Relaxed structures: Fm-3m Au(100) on Cmcm SnSe(010)

2 cells of Au(100) on 1 of SnSe(010), with [010] along [001]; the film is strained by +3.5% and +2.8% in the plane and −5.9% along its normal. The learned potential PET-MAD placed the film on the substrate, for up to three pairs of terminations. DFT then relaxed up to 6 Å on each side of the interface, with the rest of the substrate held and the rest of the film rigid, and the same atoms of each slab alone.

The interface (Au12Se8Sn8), relaxed in r2SCAN+rVV10:
28
Lattice="4.2284 0 0 0 4.2553 0 0 0 46.08" pbc="T T F"
Sn 0.921 4.089 6.526
Se 3.192 2.057 6.772
Se 1.073 4.179 9.227
Sn 3.019 1.94 9.475
Sn 1.057 2.128 12.463
Se 3.171 0 12.709
Se 1.057 2.128 15.169
Sn 3.171 0 15.415
Sn 1.057 0 18.331
Se 3.171 2.128 18.578
Se 1.057 0 21.037
Sn 3.171 2.128 21.283
Sn 0.853 2.496 24.203
Se 2.982 0.114 24.475
Se 0.855 2.272 26.993
Sn 2.973 0.377 27.223
Au 0.808 2.206 29.846
Au 2.92 0.077 29.895
Au 0.805 0.077 31.802
Au 2.919 2.211 31.802
Au 2.917 0.079 33.717
Au 0.802 2.205 33.709
Au 0.801 0.077 35.661
Au 2.915 2.205 35.661
Au 2.914 0.074 37.62
Au 0.8 2.202 37.62
Au 0.802 0.075 39.537
Au 2.916 2.202 39.537

The strained slab of Fm-3m Au(100) alone (Au12), relaxed in r2SCAN+rVV10:
12
Lattice="4.2284 0 0 0 4.2553 0 0 0 23.04" pbc="T T F"
Au 2.89 0.068 6.73
Au 0.776 2.199 6.73
Au 0.776 0.071 8.64
Au 2.89 2.196 8.64
Au 2.89 0.069 10.551
Au 0.776 2.198 10.551
Au 0.776 0.069 12.497
Au 2.89 2.197 12.497
Au 2.889 0.067 14.456
Au 0.775 2.194 14.456
Au 0.777 0.067 16.372
Au 2.891 2.195 16.372
